Relaxed structures: P63/mmc YCuO2(11-22) on Pbcn Rh2S3(100)

1 cell of YCuO2(11-22) on 2 of Rh2S3(100), with [1-100] along [001]; the film is strained by +0.8% and +0.8% in the plane and −0.8% along its normal. The learned potential PET-MAD placed the film on the substrate, for up to three pairs of terminations. DFT then relaxed up to 6 Å on each side of the interface, with the rest of the substrate held and the rest of the film rigid, and the same atoms of each slab alone.

The interface (22 Cu, 44 O, 48 Rh, 72 S and 22 Y atoms), relaxed in r2SCAN+rVV10:
208
Lattice="0 6.1446 0 -11.9787 0 0 0 0 57.6" pbc="T T F"
S -8.348 0.635 7.197
S -2.359 0.635 7.197
S -9.626 3.712 7.196
S -3.636 3.712 7.196
Rh -7.595 2.778 7.716
Rh -1.606 2.778 7.716
Rh -10.383 5.851 7.716
Rh -4.393 5.851 7.716
S -11.649 1.489 8.434
S -5.659 1.489 8.434
S -6.325 4.557 8.433
S -0.335 4.557 8.433
Rh -7.493 0.188 9.399
Rh -1.504 0.188 9.399
Rh -10.476 3.262 9.402
Rh -4.487 3.262 9.402
S -8.36 2.393 9.825
S -2.371 2.393 9.825
S -9.611 5.468 9.824
S -3.622 5.468 9.824
S -11.324 2.417 11.428
S -5.335 2.417 11.428
S -6.645 5.49 11.429
S -0.655 5.49 11.429
Rh -10.496 0.196 11.81
Rh -4.507 0.196 11.81
Rh -7.471 3.269 11.811
Rh -1.482 3.269 11.811
S -8.695 1.536 12.72
S -2.706 1.536 12.72
S -9.273 4.608 12.72
S -3.283 4.608 12.72
Rh -10.489 2.872 13.626
Rh -4.5 2.872 13.626
Rh -7.479 5.944 13.626
Rh -1.489 5.944 13.626
S -11.325 0.655 14.008
S -5.336 0.655 14.008
S -6.643 3.727 14.008
S -0.654 3.727 14.008
S -8.33 0.655 15.676
S -2.341 0.655 15.676
S -9.638 3.727 15.676
S -3.649 3.727 15.676
Rh -7.495 2.872 16.057
Rh -1.505 2.872 16.057
Rh -10.473 5.944 16.057
Rh -4.484 5.944 16.057
S -11.69 1.536 16.963
S -5.701 1.536 16.963
S -6.278 4.608 16.963
S -0.288 4.608 16.963
Rh -7.495 0.201 17.869
Rh -1.505 0.201 17.869
Rh -10.473 3.273 17.869
Rh -4.484 3.273 17.869
S -8.33 2.418 18.25
S -2.341 2.418 18.25
S -9.638 5.49 18.25
S -3.649 5.49 18.25
S -11.325 2.418 19.918
S -5.336 2.418 19.918
S -6.643 5.49 19.918
S -0.654 5.49 19.918
Rh -10.489 0.201 20.3
Rh -4.5 0.201 20.3
Rh -7.479 3.273 20.3
Rh -1.489 3.273 20.3
S -8.695 1.536 21.206
S -2.706 1.536 21.206
S -9.273 4.608 21.206
S -3.283 4.608 21.206
Rh -10.489 2.872 22.111
Rh -4.5 2.872 22.111
Rh -7.479 5.944 22.111
Rh -1.489 5.944 22.111
S -11.325 0.655 22.493
S -5.336 0.655 22.493
S -6.643 3.727 22.493
S -0.654 3.727 22.493
S -8.33 0.655 24.161
S -2.341 0.655 24.161
S -9.638 3.727 24.161
S -3.649 3.727 24.161
Rh -7.495 2.872 24.543
Rh -1.505 2.872 24.543
Rh -10.473 5.944 24.543
Rh -4.484 5.944 24.543
S -11.69 1.536 25.449
S -5.701 1.536 25.449
S -6.278 4.608 25.449
S -0.288 4.608 25.449
Rh -7.503 0.197 26.35
Rh -1.506 0.196 26.352
Rh -10.466 3.269 26.363
Rh -4.475 3.281 26.358
S -8.336 2.406 26.732
S -2.331 2.413 26.731
S -9.639 5.487 26.747
S -3.649 5.495 26.728
S -11.299 2.396 28.438
S -5.345 2.418 28.376
S -6.665 5.492 28.385
S -0.641 5.464 28.392
Rh -10.491 0.17 28.794
Rh -4.524 0.218 28.754
Rh -1.466 3.244 28.756
Rh -7.486 3.263 28.772
S -3.323 4.57 29.64
S -8.693 1.509 29.722
S -2.676 1.484 29.699
S -9.31 4.535 29.747
Rh -4.575 2.856 30.515
Rh -1.472 5.776 30.526
Rh -7.448 5.939 30.538
Rh -10.526 2.693 30.631
S -5.362 0.685 30.975
S -0.704 3.597 31.023
S -6.683 3.741 30.974
S -11.315 0.504 31.061
Cu -4.262 5.237 31.93
O -7.922 0.314 32.495
O -2.193 5.789 32.469
Y -2.713 1.717 32.647
Y -9.17 4.746 32.7
O -10.044 2.695 32.803
O -4.083 3.493 32.877
Cu -5.828 3.627 33.492
Cu -11.702 2.744 33.556
O -7.598 3.697 33.982
Y -8.49 1.6 34.128
O -1.469 2.766 34.105
Y -2.622 4.758 34.329
O -3.521 0.742 34.561
O -9.592 5.748 34.619
Cu -5.267 0.683 35.091
Cu -11.315 5.742 35.158
O -7.004 0.605 35.621
O -1.084 5.753 35.638
Y -8.031 4.705 35.945
Y -2.042 1.666 35.998
O -8.997 2.637 36.223
O -3.037 3.699 36.306
Cu -10.732 2.652 36.742
Cu -4.778 3.69 36.789
O -0.486 2.676 37.315
O -6.509 3.687 37.305
Y -7.474 1.637 37.613
Y -1.484 4.707 37.616
O -2.477 0.619 37.925
O -8.467 5.751 37.923
Cu -4.217 0.607 38.449
Cu -10.207 5.735 38.449
O -5.958 0.596 38.974
O -11.947 5.725 38.975
Y -0.958 1.635 39.283
Y -6.948 4.71 39.281
O -7.942 2.679 39.59
O -1.952 3.691 39.592
Cu -9.682 2.662 40.116
Cu -3.692 3.679 40.116
O -11.422 2.652 40.643
O -5.432 3.669 40.641
Y -6.423 1.637 40.948
Y -0.433 4.707 40.951
O -1.426 0.619 41.26
O -7.417 5.751 41.258
Cu -3.166 0.607 41.784
Cu -9.156 5.735 41.784
O -4.907 0.596 42.309
O -10.896 5.725 42.31
Y -11.886 1.635 42.618
Y -5.897 4.71 42.616
O -6.891 2.679 42.925
O -0.901 3.691 42.927
Cu -8.631 2.662 43.451
Cu -2.641 3.679 43.451
O -10.371 2.652 43.978
O -4.381 3.669 43.976
Y -5.372 1.637 44.283
Y -11.361 4.707 44.286
O -0.376 0.619 44.595
O -6.366 5.751 44.593
Cu -2.119 0.607 45.111
Cu -8.096 5.761 45.079
O -3.856 0.607 45.626
O -9.832 5.776 45.599
Y -4.829 4.711 45.915
Y -10.88 1.651 45.981
O -5.792 2.667 46.267
O -11.756 3.712 46.297
Cu -7.52 2.691 46.833
Cu -1.529 3.753 46.751
O -9.3 2.653 47.313
O -3.257 3.706 47.28
Y -10.099 4.762 47.494
Y -4.229 1.638 47.712
O -5.232 5.712 47.935
O -11.191 0.559 47.97
Cu -0.997 0.477 48.297
Cu -6.967 5.549 48.422
O -2.71 0.427 48.808
O -8.698 5.635 48.841
Y -3.779 4.707 49.131
Y -9.34 1.47 49.208
O -4.766 2.833 49.481
Cu -6.544 2.775 49.843
O -8.213 2.611 50.411

The strained slab of P63/mmc YCuO2(11-22) alone (22 Cu, 44 O and 22 Y atoms), relaxed in r2SCAN+rVV10:
88
Lattice="0 6.1446 0 -11.9787 0 0 0 0 32" pbc="T T F"
O -4.649 0.641 6.563
Cu -6.329 0.503 7.115
O -8.105 0.411 7.49
Y -3.579 1.814 7.77
Y -9.132 4.717 7.835
O -4.199 3.802 8.136
O -10.175 2.833 8.178
Cu -5.923 3.892 8.572
Cu -11.895 2.79 8.652
O -1.697 2.721 8.987
O -7.666 3.717 9.02
Y -8.624 1.632 9.236
Y -2.797 4.656 9.487
O -3.578 0.625 9.661
O -9.629 5.724 9.688
Cu -5.364 0.566 10.114
Cu -11.354 5.673 10.213
O -7.085 0.598 10.693
O -1.122 5.698 10.668
Y -1.99 1.622 10.972
Y -8.06 4.705 11.039
O -9.017 2.656 11.343
O -3.053 3.633 11.385
Cu -10.754 2.667 11.843
Cu -4.791 3.663 11.891
O -0.52 2.662 12.357
O -6.526 3.683 12.372
Y -7.488 1.631 12.676
Y -1.498 4.7 12.678
O -2.491 0.612 12.987
O -8.481 5.745 12.985
Cu -4.231 0.6 13.511
Cu -10.221 5.728 13.511
O -5.972 0.59 14.036
O -11.961 5.718 14.038
Y -0.972 1.628 14.346
Y -6.962 4.703 14.343
O -7.956 2.672 14.653
O -1.966 3.684 14.655
Cu -9.696 2.656 15.179
Cu -3.706 3.672 15.179
O -11.436 2.646 15.705
O -5.446 3.662 15.704
Y -6.437 1.631 16.011
Y -0.447 4.7 16.013
O -1.44 0.612 16.322
O -7.43 5.745 16.32
Cu -3.18 0.6 16.846
Cu -9.17 5.728 16.846
O -4.921 0.59 17.371
O -10.91 5.718 17.373
Y -11.9 1.628 17.681
Y -5.911 4.703 17.678
O -6.905 2.672 17.988
O -0.915 3.684 17.99
Cu -8.645 2.656 18.514
Cu -2.655 3.672 18.514
O -10.385 2.646 19.041
O -4.395 3.662 19.039
Y -5.386 1.631 19.346
Y -11.374 4.7 19.349
O -0.389 0.612 19.657
O -6.38 5.745 19.655
Cu -8.11 5.754 20.142
Cu -2.133 0.6 20.173
O -3.87 0.6 20.688
O -9.845 5.769 20.662
Y -10.894 1.645 21.044
Y -4.843 4.704 20.977
O -5.806 2.66 21.33
O -11.769 3.705 21.36
Cu -1.542 3.746 21.814
Cu -7.533 2.684 21.895
O -3.271 3.699 22.343
O -9.314 2.646 22.376
Y -10.113 4.755 22.556
Y -4.242 1.631 22.775
O -11.205 0.552 23.032
O -5.246 5.705 22.998
Cu -1.01 0.471 23.36
Cu -6.981 5.542 23.485
O -2.724 0.42 23.871
O -8.712 5.628 23.904
Y -3.793 4.701 24.194
Y -9.354 1.463 24.271
O -4.78 2.826 24.544
Cu -6.558 2.768 24.906
O -8.227 2.605 25.474
